Relaxed point defects in LaMg4Pd2 (P42/mnm)

Each is one defect in a periodic cell, named by the atoms that it adds and removes. Nearby atoms may have rearranged, and its site needn't be the most stable one. Unless it was free, the lattice is the bulk crystal's, which may come from another functional.

One Pd vacancy (La8Mg32Pd15), relaxed in r2SCAN:
55
Lattice="-8.1275 -8.1275 0 0 8.1275 9.0502 -16.2551 16.2551 18.1004" pbc="T T T"
Pd -2.132 -2.132 0
La -0.037 -0.037 0
Pd -1.907 1.925 2.25
Mg -7.437 -5.379 2.26
Mg -2.731 -0.678 2.265
Mg -3.369 1.332 4.516
Mg -1.32 3.373 4.516
La -8.116 0.011 4.56
Pd -5.985 2.143 4.557
La -3.996 4.132 6.717
Mg -10.859 -0.678 6.785
Pd -10.035 1.925 6.8
Mg -7.437 2.748 6.791
La -16.254 0.001 9.05
Mg -11.515 1.323 9.05
Pd -14.135 2.12 9.05
Mg -9.477 3.39 9.05
Mg -6.805 4.75 9.05
Pd -10.263 5.992 9.05
Mg -4.754 6.786 9.05
Mg -15.579 2.723 11.324
La -12.201 4.055 11.308
Mg -8.813 5.393 11.307
Pd -6.187 6.17 11.311
Mg -10.862 7.442 11.307
Mg -5.405 8.804 11.324
Pd -10.085 10.068 11.311
Mg -14.923 4.758 13.566
Pd -18.397 5.986 13.577
Pd -10.27 5.986 13.573
Mg -12.882 6.807 13.566
Mg -11.497 9.46 13.585
Mg -9.448 11.501 13.584
Pd -14.315 6.17 15.839
Mg -18.989 7.442 15.843
Mg -13.532 8.804 15.827
Pd -18.212 10.068 15.839
Mg -15.579 10.85 15.827
La -12.201 12.182 15.842
Mg -8.813 13.521 15.843
Mg -19.632 9.45 18.1
Mg -17.597 11.501 18.1
Mg -14.932 12.867 18.1
Mg -12.865 14.905 18.1
La -20.251 12.259 20.433
Mg -16.933 13.524 20.366
Pd -14.33 14.348 20.35
Mg -13.507 16.946 20.36
Mg -23.05 12.886 22.635
Mg -21.009 14.935 22.635
La -16.244 16.266 22.59
Pd -14.113 18.398 22.594
Pd -22.458 14.348 24.901
Mg -21.634 16.946 24.891
Mg -16.933 21.651 24.885
